Relaxed structures: Sr3Si5

One point defect at a time was put into Sr3Si5: He interstitial; H interstitial. The perfect cell has 24 atoms. Its lattice was held, and the atoms relaxed.

A neutral He interstitial in Sr3Si5 (P31m), 24-atom cell, relaxed in r2SCAN:
{"group": "R3m", "cell": {"a": 12.456, "c": 13.646}, "sites": [["He", "3a", 0, 0, 0.3383], ["Si", "9b", 0.106, 0.553, 0.1706], ["Si", "9b", 0.1067, 0.5533, 0.8373], ["Si", "9b", 0.1072, 0.5536, 0.5027], ["Si", "18c", 0.0001, 0.3332, 0.8365], ["Sr", "9b", 0.2188, 0.1094, 0.0035], ["Sr", "9b", 0.219, 0.1095, 0.6696], ["Sr", "9b", 0.2211, 0.4422, 0.0036]]}

A neutral He interstitial in Sr3Si5 (P31m), 24-atom cell, relaxed in PBEsol:
{"group": "R3m", "cell": {"a": 12.329, "c": 13.408}, "sites": [["He", "3a", 0, 0, 0.3382], ["Si", "9b", 0.1101, 0.5551, 0.1705], ["Si", "9b", 0.1109, 0.5554, 0.8374], ["Si", "9b", 0.1109, 0.2217, 0.8359], ["Si", "18c", 0.0001, 0.3331, 0.8366], ["Sr", "9b", 0.2194, 0.1097, 0.0036], ["Sr", "9b", 0.2196, 0.1098, 0.6696], ["Sr", "9b", 0.2207, 0.4414, 0.0037]]}

A neutral H interstitial in Sr3Si5 (P31m), 24-atom cell, relaxed in r2SCAN:
25
Lattice="-3.5958 -6.2281 -4.5487 3.5958 -6.2281 4.5487 -7.1916 0 4.5487" pbc="T T T"
Si -2.326 -8.264 -2.233
Si -5.961 -6.163 -2.225
Si -2.328 -4.065 -2.225
Sr -1.109 -10.372 0.017
Sr -4.737 -8.208 0.039
Sr -8.356 -6.145 0.031
Sr -1.169 -6.148 0.039
Sr -4.727 -4.104 0.031
Sr -1.146 -1.982 0.031
Si -2.321 -8.271 2.248
Si -5.941 -10.271 2.303
Si -3.566 -10.325 2.283
Si -7.149 -8.232 2.304
Si 0.079 -8.221 2.283
Si -5.987 -6.162 2.301
Si 1.22 -6.136 2.303
Si -7.137 -4.078 2.327
Si 0.058 -4.071 2.304
Si -2.315 -4.042 2.301
Si -5.92 -2.038 2.317
Si -3.545 -2.004 2.327
H -2.523 -7.922 3.782
Sr -4.783 -8.239 4.597
Sr -1.118 -6.123 4.597
Sr -4.72 -4.117 4.582

A neutral H interstitial in Sr3Si5 (P31m), 24-atom cell, relaxed in PBEsol:
25
Lattice="-3.559 -6.1643 -4.4694 3.559 -6.1643 4.4694 -7.1179 0 4.4694" pbc="T T T"
Si -2.329 -8.133 -2.191
Si -5.864 -6.093 -2.195
Si -2.328 -4.051 -2.195
Sr -1.11 -10.244 0.025
Sr -4.692 -8.124 0.04
Sr -8.269 -6.08 0.025
Sr -1.155 -6.082 0.04
Sr -4.689 -4.045 0.022
Sr -1.136 -1.962 0.025
Si -3.536 -10.222 2.232
Si -2.316 -8.154 2.224
Si 0.084 -8.132 2.232
Si -5.907 -10.201 2.26
Si -7.078 -8.141 2.258
Si -5.887 -6.091 2.257
Si 1.251 -6.068 2.26
Si -7.069 -4.031 2.279
Si -2.318 -4.031 2.257
Si 0.053 -4.024 2.258
Si -5.887 -1.97 2.267
Si -3.511 -1.977 2.279
H -2.42 -7.975 3.837
Sr -4.724 -8.152 4.499
Sr -1.114 -6.069 4.499
Sr -4.684 -4.054 4.497
